Relaxed surfaces of Fe2C (Pnnm)

Miller indices refer to the conventional cell with roughly a = 4.7 Å, b = 4.3 Å, c = 2.8 Å. A slab's termination, or an adsorbate's site, needn't be the most stable one. Unless it was free, the lattice is the bulk crystal's, which may come from another functional.

A (011) slab (10 C and 20 Fe atoms, net moment 40.3 μB), relaxed in r2SCAN:
30
Lattice="4.8148 0 0 0 5.0586 0 0 0 24.6255" pbc="T T F"
Fe 0.783 1.867 7.364
Fe 1.625 4.396 7.364
C 2.516 1.011 7.521
C 4.706 3.541 7.521
Fe 4.036 0.077 8.236
Fe 3.186 2.606 8.236
Fe 1.634 0.882 9.419
Fe 0.774 3.412 9.419
C 4.789 0.002 9.98
C 2.433 2.532 9.98
Fe 4.063 1.656 10.572
Fe 3.16 4.185 10.572
Fe 1.654 2.417 11.737
Fe 0.753 4.946 11.737
C 0 1.547 12.313
C 2.407 4.077 12.313
Fe 3.161 0.678 12.888
Fe 4.062 3.207 12.888
Fe 0.752 1.439 14.054
Fe 1.655 3.968 14.054
C 2.381 0.563 14.645
C 0.026 3.092 14.645
Fe 3.181 2.212 15.206
Fe 4.041 4.742 15.206
Fe 1.629 0.489 16.389
Fe 0.778 3.018 16.389
C 2.299 2.083 17.104
C 0.109 4.613 17.104
Fe 4.032 1.228 17.261
Fe 3.19 3.757 17.261

A (110) slab (8 C and 16 Fe atoms, net moment 33 μB), relaxed in r2SCAN:
24
Lattice="2.7978 0 0 0 6.3988 0 0 0 26.2472" pbc="T T F"
Fe 1.399 6.327 7.111
Fe 0 1.956 8.204
C 1.399 3.229 8.25
C 0 6.391 8.315
Fe 0 4.455 8.61
Fe 1.399 0.146 9.685
Fe 1.399 2.632 10.218
Fe 0 4.701 11.226
C 0 2.78 11.547
C 1.399 5.97 11.547
Fe 0 0.844 11.811
Fe 1.399 2.903 12.832
Fe 1.399 5.425 13.415
Fe 0 1.085 14.436
C 1.399 2.358 14.7
C 0 5.548 14.7
Fe 0 3.627 15.021
Fe 1.399 5.695 16.029
Fe 1.399 1.783 16.563
Fe 0 3.872 17.637
C 0 1.936 17.932
C 1.399 5.099 17.997
Fe 0 6.371 18.043
Fe 1.399 2.001 19.136

A (111) slab (20 C and 40 Fe atoms, net moment 81.9 μB), relaxed in r2SCAN:
60
Lattice="5.5686 0 0 2.7573 9.7188 0 0 0 24.63" pbc="T T F"
C 4.313 0.643 7.265
C 5.456 3.751 7.899
C 4.197 8.655 7.87
Fe 4.202 2.31 8.017
Fe 1.218 2.388 8.132
Fe 2.935 7.218 8.132
Fe 5.443 7.236 8.099
Fe 0.118 0.173 8.332
Fe 2.842 0.179 8.271
Fe 6.932 4.927 8.406
Fe 4.212 5.09 8.387
C 2.776 1.868 9.137
C 6.968 6.693 9.096
Fe 5.543 3.532 10.019
Fe 2.724 3.561 10.005
Fe 4.151 8.37 9.975
Fe 6.903 8.417 10.004
C 4.168 4.859 10.229
C 2.784 9.71 10.21
Fe 1.439 1.317 10.436
Fe 4.205 1.321 10.409
Fe 2.777 6.172 10.415
Fe 5.606 6.18 10.438
C 5.553 7.909 11.245
C 1.383 3.036 11.271
Fe 4.11 4.728 12.147
Fe 5.51 9.593 12.144
Fe 8.277 9.585 12.126
Fe 1.342 4.729 12.151
C 4.163 1.204 12.315
C 2.757 6.064 12.315
Fe 2.807 2.542 12.504
Fe 5.573 2.535 12.486
Fe 4.173 7.398 12.479
Fe 6.973 7.399 12.483
C 5.53 4.218 13.385
C 4.132 9.091 13.359
Fe 1.319 1.092 14.194
Fe 4.121 1.087 14.221
Fe 5.477 5.947 14.192
Fe 2.738 5.956 14.215
C 2.73 2.417 14.42
C 6.915 7.268 14.401
Fe 4.181 3.711 14.626
Fe 2.791 8.566 14.625
Fe 5.54 8.595 14.611
Fe 1.364 3.758 14.655
C 5.55 0.54 15.493
C 4.115 5.434 15.534
Fe 6.871 7.038 16.243
Fe 4.151 7.2 16.224
Fe 2.639 2.235 16.298
Fe 5.484 2.229 16.359
Fe 1.54 0.021 16.498
Fe 2.58 4.909 16.498
Fe 5.64 4.891 16.531
Fe 4.124 0.098 16.613
C 5.627 8.376 16.731
C 1.318 3.472 16.76
C 4.013 1.765 17.365

A (210) slab (24 C and 48 Fe atoms, net moment 97.6 μB), relaxed in r2SCAN:
72
Lattice="5.5955 0 0 0 9.7073 0 0 0 26.6823" pbc="T T F"
C 0 9.632 7.254
Fe 1.423 3.033 8.001
Fe 4.172 3.033 8.001
C 1.401 6.695 8.04
C 4.195 6.695 8.04
Fe 0 7.981 8.023
Fe 2.798 8.018 8.072
Fe 1.391 0.542 8.239
Fe 4.204 0.542 8.239
Fe 0 5.454 8.365
Fe 2.798 5.461 8.359
C 0 3.648 9.072
C 2.798 3.661 9.1
Fe 0 1.928 10.045
Fe 2.798 1.939 10.071
Fe 1.398 6.747 10.074
Fe 4.198 6.747 10.074
C 1.407 0.629 10.192
C 4.189 0.629 10.192
Fe 1.389 4.226 10.336
Fe 4.207 4.226 10.336
Fe 2.798 9.03 10.338
Fe 0 9.035 10.359
C 0 7.317 11.279
C 2.798 7.321 11.275
Fe 0 5.575 12.139
Fe 2.798 5.577 12.145
Fe 1.394 0.732 12.153
Fe 4.201 0.732 12.153
C 1.4 4.29 12.281
C 4.196 4.29 12.281
Fe 0 2.988 12.425
Fe 2.798 2.996 12.427
Fe 1.401 7.87 12.446
Fe 4.195 7.87 12.446
C 0 1.265 13.349
C 2.798 1.278 13.333
Fe 1.397 4.381 14.236
Fe 4.199 4.381 14.236
Fe 0 9.254 14.256
Fe 2.798 9.262 14.257
C 1.398 7.96 14.401
C 4.197 7.96 14.401
Fe 1.403 1.811 14.529
Fe 4.192 1.811 14.529
Fe 0 6.673 14.537
Fe 2.798 6.675 14.544
C 0 4.93 15.407
C 2.798 4.933 15.403
Fe 0 3.22 16.344
Fe 2.798 3.215 16.323
Fe 1.409 8.025 16.346
Fe 4.187 8.025 16.346
C 1.391 1.914 16.49
C 4.204 1.914 16.49
Fe 0 0.604 16.611
Fe 2.798 0.615 16.637
Fe 1.4 5.503 16.609
Fe 4.196 5.503 16.609
C 0 8.59 17.582
C 2.798 8.603 17.611
Fe 0 6.789 18.324
Fe 2.798 6.796 18.318
Fe 1.406 2.001 18.444
Fe 4.189 2.001 18.444
Fe 0 4.232 18.61
C 1.397 5.555 18.642
C 4.198 5.555 18.642
Fe 2.798 4.27 18.66
Fe 1.375 9.217 18.681
Fe 4.221 9.217 18.681
C 2.798 2.618 19.428
